Relaxed point defects in Y2MoO6 (C2/c)

Each is one defect in a periodic cell, named by the atoms that it adds and removes. Nearby atoms may have rearranged, and its site needn't be the most stable one. Unless it was free, the lattice is the bulk crystal's, which may come from another functional.

Mn in place of one Y atom (MnMo8O48Y15, charge +3, atomic moments summing to 1.1 μB), loosely relaxed in r2SCAN:
72
Lattice="6.4942 5.5163 5.0859 -6.4942 5.5163 -5.0859 -3.3938 0 10.1535" pbc="T T T"
Y -4.393 4.193 -3.087
O -6.028 5.337 -2.19
O -3.261 6.044 -1.863
O -3.126 3.211 -1.138
O -1.597 7.906 -0.685
Y -5.284 6.764 -0.631
O -0.826 2.174 -0.01
O -1.303 5.018 0.131
Mo -2.728 4.003 0.431
O -6.843 5.682 0.416
O -4.164 5.012 0.646
Y -0.438 7.041 1.26
O -4.23 7.748 1.292
Mn -0.3 1.135 1.382
O -2.543 3.182 2.008
Y -6.121 4.22 1.981
Mo 1.884 4.054 2.117
O -1.937 8.488 2.081
O 0.47 5.082 2.422
O 0.036 2.346 2.595
O -2.213 5.894 2.587
Mo -3.528 7.076 2.849
O -7.675 5.33 3.063
O -4.95 6.082 3.242
O 0.694 7.989 3.23
O 2.285 3.219 3.672
Y -1.343 4.045 3.806
Y -1.225 9.752 3.829
O -5.07 3.221 3.925
O 2.363 6.073 4.367
O -3.206 7.944 4.401
O 5.001 5.123 4.489
Y -6.962 6.893 4.472
O -2.759 2.602 4.702
Mo 0.933 7.058 4.773
O -0.378 5.864 4.979
O -3.089 5.136 5.16
Mo -4.392 3.955 5.45
O -0.66 8.418 5.527
O -0.148 3.116 5.65
Y 3.413 4.097 5.615
O -8.809 5.919 5.6
O -5.857 4.95 5.774
Y -2.109 1.189 6.332
Y -2.128 6.983 6.349
O 1.65 7.791 6.279
O -5.902 7.794 6.404
O 4.66 5.878 6.816
O 1.605 4.952 6.914
O -4.114 3.095 7.04
Mo 0.124 3.957 7.246
O -3.597 8.405 7.173
O -1.163 5.149 7.543
O -3.891 5.84 7.708
Mo -5.206 7.03 7.903
O -1.484 2.611 7.972
Y 2.703 6.901 8.202
O -1.063 7.975 8.306
O 0.816 3.232 8.77
Y -2.93 9.749 8.821
Y -2.923 4.013 8.9
O 0.707 6.101 9.455
O 3.46 5.327 9.557
Mo -0.723 7.085 9.847
O -2.048 5.914 10.092
O -2.374 8.512 10.608
O -1.701 3.224 10.702
Y 1.903 4.206 10.684
O -0.074 7.783 11.402
O -0.071 5.046 12.03
O 2.608 5.676 12.256
Y 1.032 6.812 13.279

Mn in place of one Y atom (MnMo8O48Y15, atomic moments summing to 3.8 μB), loosely relaxed in r2SCAN:
72
Lattice="6.4942 5.5163 5.0859 -6.4942 5.5163 -5.0859 -3.3938 0 10.1535" pbc="T T T"
Y -4.412 4.255 -3.075
O -6.002 5.508 -1.986
O -3.089 5.945 -1.954
O -3.356 3.25 -1.182
O -1.523 7.926 -0.689
O -1.004 2.591 -0.484
O -1.306 5.157 0.062
Mo -2.63 3.978 0.318
O -6.823 5.746 0.429
O -4.046 4.875 0.824
Y -0.471 1.225 1.224
Y -0.433 6.998 1.255
O -4.26 7.864 1.468
O -2.293 3.034 1.835
Y -6.065 4.237 1.955
O -1.86 8.439 2.079
Mo 1.836 3.984 2.221
O 0.497 5.157 2.46
O -2.195 5.889 2.578
O -7.685 5.306 2.948
Mo -3.528 7.063 2.872
O 0.148 2.61 2.969
O 0.651 8.036 3.225
O -4.957 6.07 3.302
O 2.476 3.275 3.715
O -4.992 3.272 3.834
Y -1.304 4.09 3.777
Y -1.323 9.782 3.801
Mn 0.476 1.384 4.35
O 2.376 6.11 4.351
O -3.178 7.97 4.399
Y -6.965 6.794 4.498
O -2.708 2.597 4.632
O 5.112 5.309 4.679
Mo 0.949 7.108 4.762
O -0.356 5.909 4.97
O -3.017 5.178 5.129
Mo -4.318 3.972 5.371
O -8.547 5.694 5.536
O -0.64 8.468 5.523
O -0.15 2.987 5.644
Y 3.536 4.186 5.672
O -5.782 4.912 5.762
O 1.624 7.736 6.326
Y -2.188 1.199 6.382
Y -2.088 7.012 6.364
O -5.854 7.762 6.385
O -4.014 3.068 6.906
O 1.542 4.925 6.88
O 4.282 5.687 7.217
O -3.548 8.438 7.179
Mo 0.151 3.872 7.251
O -1.13 5.089 7.469
O -3.78 5.874 7.673
Mo -5.149 7.032 7.906
O -1.474 2.569 8.022
Y 2.71 6.797 8.225
O -1.015 7.944 8.313
O 0.783 3.28 8.846
Y -2.934 4.02 8.868
Y -2.978 9.819 8.898
O 0.723 6.132 9.481
O 3.442 5.307 9.764
Mo -0.742 7.083 9.875
O -2.024 5.857 10.068
O -2.348 8.431 10.601
O -1.872 3.061 10.841
Y 1.853 4.216 10.779
O -0.068 7.802 11.414
O -0.132 4.981 11.958
O 2.565 5.706 12.306
Y 0.986 6.805 13.302

Mn in place of one Y atom (MnMo8O48Y15, charge -2, atomic moments summing to 3.8 μB), relaxed in r2SCAN:
72
Lattice="6.4942 5.5163 5.0859 -6.4942 5.5163 -5.0859 -3.3938 0 10.1535" pbc="T T T"
Y -4.392 4.211 -3.167
O -5.975 5.323 -2.147
O -3.261 6.122 -1.837
O -3.272 3.321 -1.257
O -1.535 8.003 -0.719
Y -5.25 6.827 -0.616
O -1.027 2.609 -0.411
O -1.325 5.207 0.091
Mo -2.606 4.005 0.304
O -6.824 5.714 0.39
O -4.1 4.941 0.673
Y -0.424 1.192 1.268
Mn -0.423 7.156 1.26
O -4.174 7.761 1.294
O -2.354 3.093 1.85
Y -6.077 4.225 1.92
O -1.867 8.388 2.108
Mo 1.759 4.006 2.233
O 0.479 5.209 2.445
O -2.238 5.805 2.618
Mo -3.463 7.05 2.83
O 0.18 2.611 2.947
O -7.678 5.283 2.933
O -4.96 6.11 3.206
O 0.689 8.004 3.254
O -5.026 3.279 3.809
O 2.425 3.321 3.794
Y -1.293 4.023 3.819
Y -1.258 9.815 3.798
O 2.413 6.121 4.373
O -3.193 7.92 4.39
Y -6.917 6.78 4.466
O -2.735 2.559 4.641
O 5.129 5.323 4.683
Mo 0.943 7.076 4.761
O -0.36 5.869 4.982
O -3.014 5.137 5.166
Mo -4.353 3.93 5.388
O -8.535 5.709 5.461
O -0.671 8.428 5.518
O -0.192 3.079 5.716
Y 3.547 4.21 5.702
O -5.833 4.941 5.767
Y -2.12 1.182 6.345
Y -2.121 6.97 6.343
O 1.629 7.765 6.304
O -5.869 7.766 6.384
O 1.592 4.939 6.924
O -4.047 3.078 6.976
O 4.293 5.707 7.227
O -3.569 8.428 7.171
Mo 0.111 3.931 7.303
O -1.225 5.139 7.525
O -3.881 5.869 7.707
Mo -5.184 7.076 7.926
O -1.504 2.562 8.048
Y 2.677 6.781 8.224
O -1.048 7.92 8.297
O 0.786 3.279 8.88
Y -2.949 4.023 8.871
Y -2.981 9.816 8.891
O 0.719 6.109 9.481
O 3.438 5.282 9.756
Mo -0.777 7.051 9.857
O -2.004 5.807 10.07
O -2.371 8.39 10.579
O -1.886 3.095 10.841
Y 1.837 4.225 10.77
O -0.066 7.761 11.394
O -0.14 4.942 12.018
O 2.583 5.714 12.299
Y 1.009 6.827 13.305

Mn in place of one Y atom (MnMo8O48Y15, charge -1, atomic moments summing to 4.8 μB), loosely relaxed in r2SCAN:
72
Lattice="6.4942 5.5163 5.0859 -6.4942 5.5163 -5.0859 -3.3938 0 10.1535" pbc="T T T"
Y -4.435 4.18 -3.15
O -5.988 5.327 -2.151
O -3.256 6.127 -1.847
O -3.228 3.348 -1.269
O -1.539 8 -0.725
Y -5.245 6.815 -0.622
O -1.013 2.611 -0.415
O -1.319 5.23 0.11
Mo -2.599 4.012 0.305
O -6.82 5.712 0.388
O -4.102 4.926 0.674
Mn -0.519 7.146 1.096
Y -0.425 1.182 1.272
O -4.162 7.748 1.286
O -2.349 3.076 1.837
Y -6.08 4.237 1.925
O -1.852 8.356 2.1
Mo 1.767 4 2.231
O 0.495 5.196 2.455
O -2.278 5.766 2.633
Mo -3.466 7.045 2.828
O -7.682 5.301 2.932
O 0.18 2.606 2.953
O -4.975 6.13 3.224
O 0.731 8.075 3.338
O -5.002 3.29 3.838
O 2.429 3.319 3.792
Y -1.269 4.028 3.792
Y -1.258 9.799 3.795
O 2.416 6.129 4.389
O -3.195 7.932 4.381
Y -6.946 6.795 4.46
O -2.727 2.593 4.649
O 5.137 5.319 4.685
Mo 0.944 7.076 4.785
O -0.382 5.878 4.973
O -3.047 5.161 5.178
Mo -4.338 3.957 5.392
O -8.525 5.69 5.47
O -0.683 8.441 5.545
Y 3.569 4.195 5.691
O -0.178 3.07 5.751
O -5.797 4.915 5.787
Y -2.118 1.172 6.34
Y -2.12 7.012 6.345
O 1.607 7.746 6.344
O -5.85 7.739 6.354
O -4.055 3.06 6.936
O 1.554 4.925 6.905
O 4.28 5.687 7.222
O -3.582 8.429 7.177
Mo 0.098 3.959 7.299
O -1.196 5.162 7.517
O -3.878 5.859 7.707
Mo -5.182 7.069 7.91
O -1.504 2.592 8.033
Y 2.705 6.793 8.234
O -1.046 7.934 8.319
O 0.763 3.296 8.855
Y -2.957 4.016 8.894
Y -2.97 9.814 8.896
O 0.729 6.121 9.468
O 3.444 5.295 9.76
Mo -0.775 7.043 9.866
O -1.99 5.783 10.054
O -2.398 8.365 10.588
O -1.88 3.079 10.839
Y 1.842 4.235 10.77
O -0.087 7.747 11.406
O -0.129 4.93 12.008
O 2.586 5.712 12.302
Y 1.006 6.814 13.311

Mn in place of one Y atom (MnMo8O48Y15, charge +1, atomic moments summing to 2.9 μB), loosely relaxed in r2SCAN:
72
Lattice="6.4942 5.5163 5.0859 -6.4942 5.5163 -5.0859 -3.3938 0 10.1535" pbc="T T T"
Y -4.309 4.17 -3.228
O -5.947 5.186 -2.074
O -3.475 6.19 -1.806
O -3.304 3.292 -1.249
Mn -5.473 6.425 -0.926
O -1.581 7.937 -0.653
O -1.04 2.582 -0.44
O -1.369 5.159 0.059
Mo -2.628 3.931 0.324
O -6.652 5.881 0.256
O -4.07 4.881 0.741
Y -0.462 1.187 1.211
Y -0.429 6.97 1.273
O -4.187 7.772 1.34
O -2.217 3.043 1.874
Y -6.007 4.242 1.938
O -1.856 8.421 2.074
Mo 1.94 4.042 2.158
O 0.467 5.001 2.497
O -2.186 5.86 2.609
O -7.632 5.363 2.837
Mo -3.502 7.065 2.82
O 0.671 7.906 3.206
O 0.153 2.179 3.292
O -4.936 6.098 3.285
O 2.5 3.328 3.654
O -4.994 3.308 3.808
Y -1.387 9.732 3.791
Y -1.235 4.001 3.88
O 2.399 6.067 4.34
O -3.174 8.014 4.363
Y -6.945 6.826 4.464
O -2.756 2.629 4.649
O 5.136 5.307 4.661
Mo 0.972 7.058 4.764
O -0.352 5.9 5.026
O -3.008 5.185 5.171
Mo -4.318 3.989 5.361
O -8.523 5.685 5.48
O -0.634 8.493 5.535
Y 3.539 4.194 5.667
O -5.79 4.952 5.757
O -0.316 3.192 5.882
O 1.707 7.783 6.268
Y -2.102 1.285 6.356
Y -2.132 7.062 6.354
O -5.959 7.856 6.438
O -4.046 3.105 6.913
O 1.54 4.978 6.938
O 4.294 5.669 7.208
O -3.611 8.434 7.202
Mo 0.067 4.059 7.378
O -1.258 5.249 7.618
O -4.058 5.874 7.706
Mo -5.331 7.083 7.965
O -1.556 2.629 8.119
Y 2.734 6.814 8.212
O -1.04 7.974 8.311
O 0.747 3.305 8.894
Y -3.007 4.053 8.888
Y -2.938 9.853 8.853
O 0.714 6.124 9.413
O 3.49 5.358 9.78
Mo -0.76 7.049 9.83
O -2.053 5.829 10.136
O -2.354 8.403 10.57
Y 1.9 4.243 10.76
O -1.964 3.013 10.926
O -0.026 7.789 11.326
O -0.075 5.079 11.881
O 2.635 5.752 12.291
Y 1.029 6.812 13.275

Mn in place of one Y atom (MnMo8O48Y15, charge +4), loosely relaxed in HSE06:
72
Lattice="6.4942 5.5163 5.0859 -6.4942 5.5163 -5.0859 -3.3938 0 10.1535" pbc="T T T"
Y -4.332 4.171 -3.121
O -6.009 5.329 -2.199
O -3.231 6.026 -1.853
O -2.91 3.107 -0.976
O -1.622 7.896 -0.697
Y -5.239 6.779 -0.524
O -1.238 4.986 0.135
O -0.581 1.71 0.272
O -6.85 5.697 0.397
Mo -2.714 4.087 0.472
O -4.19 5.028 0.626
Y -0.427 7.066 1.256
O -4.192 7.779 1.273
Mn -0.289 0.986 1.662
O -2.467 3.201 1.974
Y -6.181 4.244 2.013
Mo 1.868 4.067 2.079
O -1.906 8.513 2.065
O 0.456 5.049 2.417
O -2.24 5.915 2.55
O -0.034 2.234 2.709
Mo -3.516 7.119 2.829
O -7.725 5.388 3.078
O -4.936 6.17 3.221
O 0.751 8.043 3.285
O 2.236 3.211 3.604
O -5.072 3.283 3.93
Y -1.386 4.125 3.874
Y -1.275 9.731 3.878
O 2.306 6.071 4.37
O -3.174 7.993 4.36
O 4.944 5.172 4.459
Y -7.021 6.936 4.479
O -2.782 2.656 4.71
Mo 0.94 7.087 4.803
O -0.399 5.934 4.963
O -3.095 5.181 5.159
Mo -4.388 4.002 5.451
Y 3.466 4.132 5.555
O -0.677 8.456 5.559
O -0.136 3.145 5.666
O -5.838 4.985 5.764
O -8.735 5.829 5.767
Y -2.114 1.226 6.33
Y -2.148 7.043 6.348
O 1.633 7.798 6.305
O -5.973 7.834 6.432
O 1.597 4.962 6.907
O -4.114 3.171 7.026
O 4.723 5.851 7.064
Mo 0.144 3.993 7.239
O -3.644 8.443 7.162
O -1.146 5.189 7.508
O -3.904 5.915 7.676
Mo -5.235 7.065 7.89
O -1.493 2.664 7.966
Y 2.64 6.949 8.268
O -1.077 8.018 8.305
O 0.791 3.28 8.765
Y -2.834 4.185 8.774
Y -3.046 9.813 8.828
O 0.678 6.187 9.446
O 3.445 5.358 9.554
Mo -0.749 7.155 9.833
O -2.036 5.963 10.069
O -2.366 8.518 10.593
O -1.846 3.236 10.7
Y 1.906 4.231 10.67
O -0.081 7.819 11.393
O -0.109 5.054 11.955
O 2.61 5.722 12.188
Y 0.973 6.691 13.19

Mn in place of one Y atom (MnMo8O48Y15, charge +3, atomic moments summing to 1.1 μB), loosely relaxed in HSE06:
72
Lattice="6.4942 5.5163 5.0859 -6.4942 5.5163 -5.0859 -3.3938 0 10.1535" pbc="T T T"
Y -4.409 4.189 -3.095
O -6.03 5.342 -2.2
O -3.248 6.053 -1.888
O -3.106 3.208 -1.139
O -1.605 7.905 -0.714
Y -5.282 6.75 -0.636
O -0.836 2.165 -0.018
O -1.312 5.015 0.142
Mo -2.713 3.989 0.422
O -6.836 5.679 0.412
O -4.137 4.992 0.621
Y -0.441 7.056 1.256
O -4.205 7.729 1.286
Mn -0.303 1.133 1.393
O -2.549 3.195 1.999
Y -6.118 4.222 1.969
Mo 1.879 4.06 2.131
O -1.935 8.49 2.078
O 0.477 5.084 2.411
O 0.028 2.331 2.596
O -2.212 5.905 2.602
Mo -3.516 7.076 2.845
O -7.657 5.334 3.056
O -4.928 6.102 3.232
O 0.695 7.99 3.253
O 2.257 3.225 3.675
Y -1.349 4.045 3.811
Y -1.225 9.763 3.829
O -5.044 3.234 3.926
O 2.35 6.09 4.384
O -3.206 7.945 4.378
O 4.994 5.082 4.482
Y -6.971 6.906 4.464
O -2.748 2.604 4.699
Mo 0.932 7.06 4.78
O -0.372 5.878 4.969
O -3.093 5.128 5.17
Mo -4.387 3.96 5.446
O -0.671 8.425 5.529
Y 3.392 4.084 5.641
O -8.834 5.926 5.594
O -0.15 3.123 5.675
O -5.843 4.925 5.77
Y -2.105 1.189 6.331
Y -2.124 6.985 6.344
O 1.623 7.774 6.288
O -5.872 7.776 6.394
O 4.665 5.881 6.801
O 1.583 4.928 6.922
O -4.117 3.1 7.017
O -3.579 8.404 7.163
Mo 0.111 3.959 7.255
O -1.164 5.141 7.536
O -3.896 5.849 7.721
Mo -5.205 7.025 7.893
O -1.498 2.611 7.982
Y 2.711 6.915 8.213
O -1.06 7.975 8.329
O 0.791 3.243 8.771
Y -2.905 9.739 8.797
Y -2.929 3.999 8.915
O 0.69 6.128 9.47
O 3.458 5.331 9.558
Mo -0.733 7.087 9.858
O -2.042 5.922 10.088
O -2.383 8.515 10.605
O -1.694 3.241 10.728
Y 1.917 4.208 10.692
O -0.102 7.773 11.41
O -0.082 5.039 12.063
O 2.62 5.674 12.259
Y 1.05 6.817 13.269

Mn in place of one Y atom (MnMo8O48Y15, charge +2, atomic moments summing to 1.9 μB), loosely relaxed in HSE06:
72
Lattice="6.4942 5.5163 5.0859 -6.4942 5.5163 -5.0859 -3.3938 0 10.1535" pbc="T T T"
Y -4.382 4.166 -3.08
O -5.932 5.219 -2.076
O -3.216 6.049 -1.894
O -3.107 3.188 -1.125
Y -5.272 6.722 -0.651
O -1.578 7.887 -0.709
O -0.901 2.274 0.029
O -1.313 5.032 0.125
Mo -2.702 3.994 0.421
O -6.838 5.696 0.452
O -4.123 4.997 0.619
Mn -0.409 1.161 1.3
Y -0.425 7.053 1.267
O -4.155 7.75 1.279
O -2.546 3.235 2.019
Y -6.149 4.226 2.004
Mo 1.86 4.014 2.116
O -1.878 8.511 2.081
O 0.467 5.046 2.414
O 0.047 2.297 2.539
O -2.193 5.93 2.606
Mo -3.512 7.094 2.833
O -7.695 5.341 3.09
O -4.922 6.11 3.217
O 0.723 7.918 3.249
O 2.264 3.195 3.656
Y -1.34 4.053 3.815
Y -1.219 9.794 3.832
O -5.035 3.234 3.932
O 2.354 6.055 4.421
O -3.204 7.966 4.372
Y -6.996 6.913 4.47
O 5.047 5.164 4.554
O -2.734 2.62 4.707
Mo 0.94 7.046 4.8
O -0.374 5.874 4.986
O -3.083 5.148 5.16
Mo -4.377 3.975 5.444
O -0.654 8.426 5.525
Y 3.525 4.163 5.61
O -8.879 5.959 5.636
O -0.137 3.132 5.68
O -5.837 4.943 5.762
Y -2.117 1.197 6.344
Y -2.122 7.008 6.346
O 1.637 7.785 6.295
O -5.883 7.786 6.394
O 1.589 4.944 6.926
O -4.108 3.133 7.012
O 4.633 5.954 7.036
Mo 0.132 3.976 7.248
O -3.595 8.421 7.165
O -1.164 5.147 7.53
O -3.875 5.865 7.701
Mo -5.188 7.037 7.886
O -1.512 2.619 7.987
Y 2.751 6.914 8.219
O -1.039 7.966 8.318
O 0.791 3.234 8.758
Y -2.909 4.047 8.882
Y -3.025 9.792 8.851
O 0.68 6.111 9.469
O 3.456 5.34 9.594
Mo -0.729 7.094 9.855
O -2.05 5.93 10.084
O -2.37 8.513 10.608
O -1.701 3.238 10.682
Y 1.908 4.227 10.685
O -0.09 7.756 11.406
O -0.114 5.011 12.059
O 2.605 5.7 12.226
Y 1.038 6.716 13.347

Mn in place of one Y atom (MnMo8O48Y15, charge +1, atomic moments summing to 3 μB), loosely relaxed in HSE06:
72
Lattice="6.4942 5.5163 5.0859 -6.4942 5.5163 -5.0859 -3.3938 0 10.1535" pbc="T T T"
Y -4.369 4.228 -3.171
O -6.133 5.305 -2.368
O -3.266 6.113 -1.896
O -3.142 3.266 -1.234
Y -5.292 6.799 -0.731
O -1.578 7.96 -0.713
O -0.972 2.383 -0.103
O -1.325 5.099 0.114
O -6.828 5.692 0.336
Mo -2.65 3.964 0.363
O -4.116 4.931 0.569
Mn -0.424 0.927 1.276
Y -0.424 7.053 1.268
O -4.141 7.742 1.271
Y -6.084 4.233 1.916
O -2.548 3.218 1.97
O -1.884 8.488 2.091
Mo 1.809 3.97 2.166
O 0.473 5.09 2.419
O 0.106 2.362 2.638
O -2.182 5.912 2.608
Mo -3.497 7.073 2.821
O -7.649 5.326 2.965
O -4.915 6.092 3.19
O 0.724 7.956 3.249
Y -1.282 3.959 3.746
O 2.288 3.263 3.759
Y -1.323 9.827 3.815
O -5.017 3.259 3.897
O 2.415 6.111 4.43
O -3.212 7.954 4.36
Y -6.965 6.869 4.466
O -2.738 2.605 4.703
Mo 0.939 7.053 4.78
O 5.279 5.31 4.9
O -0.346 5.858 4.954
O -3.066 5.146 5.171
Mo -4.34 3.955 5.422
O -8.633 5.918 5.53
O -0.666 8.423 5.495
O -0.149 3.1 5.694
Y 3.523 4.229 5.705
O -5.804 4.92 5.757
Y -2.121 1.167 6.344
Y -2.123 7.013 6.345
O 1.591 7.753 6.308
O -5.842 7.764 6.386
O 1.559 4.914 6.93
O -4.096 3.105 6.996
O 4.389 5.914 7.163
O -3.578 8.425 7.194
Mo 0.094 3.954 7.267
O -1.179 5.146 7.518
O -3.899 5.863 7.734
Mo -5.184 7.057 7.911
O -1.508 2.604 7.987
Y 2.72 6.87 8.225
O -1.031 7.952 8.326
O 0.772 3.257 8.791
Y -2.963 3.964 8.942
Y -2.925 9.831 8.877
O 0.673 6.092 9.495
O 3.406 5.326 9.725
Mo -0.744 7.074 9.865
O -2.06 5.912 10.084
O -2.361 8.488 10.597
O -1.697 3.218 10.718
Y 1.843 4.235 10.773
O -0.097 7.748 11.41
O -0.127 4.945 12.115
O 2.586 5.695 12.353
Y 1.051 6.805 13.424

Mn in place of one Y atom (MnMo8O48Y15, atomic moments summing to 3.8 μB), loosely relaxed in HSE06:
72
Lattice="6.4942 5.5163 5.0859 -6.4942 5.5163 -5.0859 -3.3938 0 10.1535" pbc="T T T"
Y -4.345 4.182 -3.127
O -6.046 5.307 -2.234
O -3.239 6.097 -1.898
O -3.369 3.239 -1.233
Y -5.231 6.821 -0.666
O -1.491 7.945 -0.715
O -1.121 2.666 -0.4
O -1.354 5.187 0.1
Mo -2.59 3.928 0.3
O -6.827 5.725 0.358
O -4.085 4.905 0.588
Mn -0.425 0.498 1.268
Y -0.425 7.034 1.268
O -4.144 7.73 1.28
O -2.468 3.179 1.906
Y -6.05 4.263 1.894
O -1.889 8.47 2.084
Mo 1.739 3.927 2.235
O 0.504 5.186 2.435
O -2.179 5.904 2.636
Mo -3.48 7.074 2.832
O 0.27 2.666 2.935
O -7.649 5.334 2.95
O -4.919 6.124 3.216
O 0.641 7.946 3.25
O 2.519 3.238 3.768
O -4.984 3.277 3.84
Y -1.251 4.002 3.767
Y -1.317 9.816 3.85
O 2.389 6.097 4.433
O -3.193 7.97 4.356
Y -7.001 6.854 4.482
O -2.711 2.612 4.662
O 5.195 5.307 4.77
Mo 0.941 7.064 4.782
O -0.345 5.877 4.99
O -3.059 5.176 5.16
Mo -4.333 3.975 5.373
O -8.632 5.759 5.508
O -0.67 8.448 5.523
Y 3.495 4.182 5.661
O -5.813 4.899 5.734
O -0.164 3.106 5.775
Y -2.123 1.193 6.344
Y -2.122 7.028 6.344
O 1.569 7.727 6.336
O -5.814 7.727 6.352
O -4.08 3.105 6.913
O 1.568 4.9 6.955
O 4.387 5.759 7.181
O -3.575 8.448 7.166
Mo 0.088 3.975 7.315
O -1.186 5.177 7.528
O -3.899 5.877 7.698
Mo -5.186 7.064 7.906
O -1.534 2.612 8.026
Y 2.756 6.854 8.206
O -1.051 7.97 8.333
O 0.74 3.276 8.848
Y -2.927 9.816 8.839
Y -2.993 4.002 8.922
O 0.674 6.124 9.473
O 3.404 5.335 9.738
Mo -0.765 7.075 9.857
O -2.065 5.904 10.053
O -2.356 8.47 10.604
O -1.777 3.178 10.783
Y 1.806 4.263 10.794
O -0.101 7.729 11.409
O -0.16 4.905 12.1
O 2.582 5.724 12.331
Y 0.987 6.821 13.355
